Relaxed crystal structures

RbTlO (C2/m), relaxed in optB86b-vdW:
{"group": "C2/m", "cell": {"a": 13.394, "b": 3.699, "c": 6.406, "beta": 106.78}, "sites": [["Rb", "4i", 0.1247, 0, 0.3437], ["Tl", "4i", 0.3588, 0, 0.148], ["O", "4i", 0.2488, 0, 0.7859]]}

KTlO (C2/m), relaxed in optB86b-vdW:
{"group": "C2/m", "cell": {"a": 12.832, "b": 3.632, "c": 6.248, "beta": 107.27}, "sites": [["K", "4i", 0.1297, 0, 0.345], ["Tl", "4i", 0.365, 0, 0.1543], ["O", "4i", 0.2498, 0, 0.7794]]}

RbInO (C2/m), relaxed in optB86b-vdW:
{"group": "C2/m", "cell": {"a": 13.561, "b": 3.553, "c": 6.409, "beta": 106.72}, "sites": [["Rb", "4i", 0.118, 0, 0.3397], ["In", "4i", 0.3512, 0, 0.1457], ["O", "4i", 0.2489, 0, 0.803]]}

KInO (C2/m), relaxed in optB86b-vdW:
{"group": "C2/m", "cell": {"a": 12.922, "b": 3.496, "c": 6.226, "beta": 106.52}, "sites": [["K", "4i", 0.1219, 0, 0.3447], ["In", "4i", 0.3571, 0, 0.1489], ["O", "4i", 0.2501, 0, 0.7958]]}

NaTlO (C2/m), relaxed in optB86b-vdW:
{"group": "C2/m", "cell": {"a": 11.776, "b": 3.464, "c": 6.006, "beta": 111.32}, "sites": [["Na", "4i", 0.1487, 0, 0.3392], ["Tl", "4i", 0.3849, 0, 0.1745], ["O", "4i", 0.2439, 0, 0.7575]]}

NaInO (C2/m), relaxed in optB86b-vdW:
{"group": "C2/m", "cell": {"a": 12.003, "b": 3.306, "c": 5.926, "beta": 116.08}, "sites": [["Na", "4i", 0.1411, 0, 0.315], ["In", "4i", 0.3833, 0, 0.1879], ["O", "4i", 0.2356, 0, 0.7647]]}
